Relaxed crystal structures

GdAu (Pnma), relaxed in r2SCAN:
{"group": "Pnma", "cell": {"a": 7.316, "b": 4.716, "c": 5.68}, "sites": [["Gd", "4c", 0.1874, 0.25, 0.15], ["Au", "4c", 0.0384, 0.25, 0.6558]]}

GdAu (Pmma), relaxed in r2SCAN:
{"group": "Pmma", "cell": {"a": 5.109, "b": 3.633, "c": 5.109}, "sites": [["Gd", "2e", 0.25, 0, 0.2529], ["Au", "2f", 0.25, 0.5, 0.758]]}

GdAu (Cmcm), relaxed in r2SCAN:
{"group": "Cmcm", "cell": {"a": 3.666, "b": 21.632, "c": 4.852}, "sites": [["Gd", "4c", 0, 0.0564, 0.25], ["Gd", "4c", 0, 0.8086, 0.25], ["Au", "4c", 0, 0.4258, 0.25], ["Au", "4c", 0, 0.6689, 0.25]]}

GdAu (Immm), relaxed in r2SCAN:
{"group": "Immm", "cell": {"a": 3.783, "b": 16.208, "c": 4.775}, "sites": [["Gd", "2a", 0, 0, 0], ["Au", "2d", 0.5, 0, 0.5], ["Gd", "4h", 0, 0.1711, 0.5], ["Au", "4h", 0, 0.3549, 0.5]]}
